Relaxed crystal structures

FeCo2Ge2 (Pmma), relaxed in r2SCAN:
{"group": "Pmma", "cell": {"a": 4.965, "b": 3.787, "c": 6.715}, "sites": [["Fe", "2a", 0, 0, 0], ["Co", "2d", 0, 0.5, 0.5], ["Co", "2f", 0.25, 0.5, 0.1653], ["Ge", "2e", 0.25, 0, 0.383], ["Ge", "2f", 0.25, 0.5, 0.8049]]}

Co2RuSi2 (Pmma), relaxed in r2SCAN:
{"group": "Pmma", "cell": {"a": 5.035, "b": 3.722, "c": 6.542}, "sites": [["Ru", "2a", 0, 0, 0], ["Co", "2d", 0, 0.5, 0.5], ["Co", "2f", 0.25, 0.5, 0.1804], ["Si", "2e", 0.25, 0, 0.3831], ["Si", "2f", 0.25, 0.5, 0.8064]]}

FeCo2Sn2 (Pmma), relaxed in r2SCAN:
{"group": "Pmma", "cell": {"a": 5.192, "b": 4.041, "c": 7.344}, "sites": [["Fe", "2a", 0, 0, 0], ["Co", "2d", 0, 0.5, 0.5], ["Co", "2f", 0.25, 0.5, 0.1457], ["Sn", "2e", 0.25, 0, 0.3729], ["Sn", "2f", 0.25, 0.5, 0.7955]]}

Co2RuSn2 (Pmma), relaxed in r2SCAN:
{"group": "Pmma", "cell": {"a": 5.248, "b": 4.115, "c": 7.326}, "sites": [["Ru", "2a", 0, 0, 0], ["Co", "2d", 0, 0.5, 0.5], ["Co", "2f", 0.25, 0.5, 0.16], ["Sn", "2e", 0.25, 0, 0.3648], ["Sn", "2f", 0.25, 0.5, 0.8034]]}

FeCo2Si2 (Pmma), relaxed in r2SCAN:
{"group": "Pmma", "cell": {"a": 4.837, "b": 3.687, "c": 6.512}, "sites": [["Fe", "2a", 0, 0, 0], ["Co", "2d", 0, 0.5, 0.5], ["Co", "2f", 0.25, 0.5, 0.1708], ["Si", "2e", 0.25, 0, 0.384], ["Si", "2f", 0.25, 0.5, 0.806]]}

Co2NiSi2 (Pmma), relaxed in r2SCAN:
{"group": "Pmma", "cell": {"a": 4.804, "b": 3.676, "c": 6.391}, "sites": [["Ni", "2a", 0, 0, 0], ["Co", "2d", 0, 0.5, 0.5], ["Co", "2f", 0.25, 0.5, 0.1646], ["Si", "2e", 0.25, 0, 0.3723], ["Si", "2f", 0.25, 0.5, 0.81]]}
